Relaxed surfaces of NdNi2SiGe (I4mm)

Miller indices refer to the conventional cell with roughly a = 4.1 Å, c = 9.7 Å. A slab's termination, or an adsorbate's site, needn't be the most stable one. Unless it was free, the lattice is the bulk crystal's, which may come from another functional.

A (103) slab (3 Ge, 3 Nd, 6 Ni and 3 Si atoms), relaxed in RPBE with the first 5 atoms held:
15
Lattice="4.1372 0 0 -2.0686 7.917 0 0 0 21.9425" pbc="T T F"
Ni 0 6.213 10.329
Ge 0 3.816 10.634
Nd 2.069 1.409 10.928
Si 2.069 6.884 11.177
Ni 2.069 4.591 11.613
Ge 0 6.986 8.043
Ni 2.069 1.421 8.125
Nd 2.069 4.703 8.439
Si 0 2.277 8.548
Ni 2.069 7.838 8.965
Ni 0 2.924 12.981
Ge 0 0.458 13.362
Nd 0 5.998 13.418
Si 2.068 3.707 13.718
Ni 2.068 1.466 13.779

A (103) slab (3 Ge, 3 Nd, 6 Ni and 3 Si atoms), relaxed in RPBE with the first 8 atoms held:
15
Lattice="4.1372 0 0 -2.0686 7.917 0 0 0 21.9425" pbc="T T F"
Ge 0 6.986 6.793
Ni 2.069 1.421 6.875
Nd 2.069 4.703 7.189
Si 0 2.277 7.298
Ni 2.069 7.838 7.715
Ni 0 6.213 9.079
Ge 0 3.816 9.384
Nd 2.069 1.409 9.678
Si 2.069 6.927 9.904
Ni 2.069 4.649 10.257
Ni -0.001 2.906 11.722
Ge 0 0.461 12.113
Nd 0 6.002 12.135
Si 2.068 3.72 12.375
Ni 2.068 1.476 12.521

A (103) slab with N added as an adsorbate (6 Ge, 1 N, 6 Nd, 12 Ni and 6 Si atoms), relaxed in RPBE with the first 16 atoms held:
31
Lattice="2.0686 7.917 0 -8.2743 0 0 0 0 21.9425" pbc="T T F"
Ge -4.137 6.986 6.793
Ge 0 6.986 6.793
Ni -6.205 1.421 6.875
Ni -2.068 1.421 6.875
Nd -6.206 4.703 7.189
Nd -2.069 4.703 7.189
Si -4.137 2.277 7.298
Si 0 2.277 7.298
Ni -6.205 7.838 7.715
Ni -2.068 7.838 7.715
Ni -4.137 6.213 9.079
Ni 0 6.213 9.079
Ge -4.137 3.816 9.384
Ge 0 3.816 9.384
Nd -6.206 1.409 9.678
Nd -2.069 1.409 9.678
Si -6.208 6.922 9.885
Si -2.065 6.941 9.911
Ni -6.203 4.614 10.245
Ni -2.071 4.673 10.261
Ni -4.138 2.927 11.681
Ni -0.004 2.967 11.669
Ge -0.011 0.568 12.005
Ge -4.122 0.477 12.099
Si -2.077 3.722 12.327
Nd 0.126 6.037 12.336
Nd -4.26 6.06 12.332
Si -6.202 3.702 12.443
Ni -6.198 1.475 12.514
Ni -2.073 1.501 12.549
N -6.195 5.183 13.298

A (103) slab with N added as an adsorbate (6 Ge, 1 N, 6 Nd, 12 Ni and 6 Si atoms), relaxed in RPBE with the first 16 atoms held:
31
Lattice="2.0686 7.917 0 -8.2743 0 0 0 0 21.9425" pbc="T T F"
Ni -6.206 1.466 6.914
Ni -2.069 1.466 6.914
Si -6.206 3.707 6.975
Si -2.069 3.707 6.975
Ge -4.138 0.458 7.33
Ge 0 0.458 7.33
Nd -4.137 5.998 7.274
Nd 0 5.998 7.274
Ni -4.138 2.924 7.711
Ni 0 2.924 7.711
Ni -6.206 4.591 9.079
Ni -2.069 4.591 9.079
Si -6.206 6.884 9.516
Si -2.069 6.884 9.516
Nd -6.206 1.409 9.765
Nd -2.069 1.409 9.765
Ge -4.13 3.812 10.011
Ge -0.003 3.804 10.023
Ni 0.003 6.189 10.316
Ni -4.14 6.21 10.382
Ni -2.01 7.773 11.693
Ni -6.143 7.854 11.729
Si -0.011 2.291 12.069
Si -3.995 2.111 12.167
Nd -6.188 4.692 12.325
Nd -2.091 4.68 12.281
Ni -1.967 1.336 12.551
Ge 0.017 6.928 12.642
Ge -4.087 7.079 12.638
Ni -6.257 1.546 12.69
N -5.062 2.915 13.25
